Relaxed surfaces of IrAlSi6 (R-3m)

Miller indices refer to the conventional cell with roughly a = 4.0 Å, c = 132.3 Å. A slab's termination, or an adsorbate's site, needn't be the most stable one. Unless it was free, the lattice is the bulk crystal's, which may come from another functional.

A (0001) slab (4 Al, 4 Ir and 24 Si atoms), relaxed in r2SCAN:
32
Lattice="3.9317 0 0 -1.9659 3.405 0 0 0 57.1442" pbc="T T F"
Si 0 0 7.298
Ir 1.966 1.135 7.998
Al 0 2.27 9.017
Si 1.966 1.135 10.468
Ir 0 2.27 11.539
Al 0 0 12.23
Si 0 2.27 14.027
Si 1.966 1.135 14.939
Si 1.966 1.135 17.287
Si 0 0 18.043
Si 0 0 20.404
Si 0 2.27 21.16
Si 0 2.27 23.52
Si 1.966 1.135 24.276
Si 1.966 1.135 26.636
Si 0 0 27.392
Si 0 0 29.752
Si 0 2.27 30.508
Si 0 2.27 32.868
Si 1.966 1.135 33.624
Si 1.966 1.135 35.984
Si 0 0 36.74
Si 0 0 39.101
Si 0 2.27 39.857
Si 0 2.27 42.205
Si 1.966 1.135 43.117
Al 0 0 44.914
Ir 1.966 1.135 45.605
Si 0 2.27 46.676
Al 1.966 1.135 48.127
Ir 0 2.27 49.146
Si 0 0 49.847
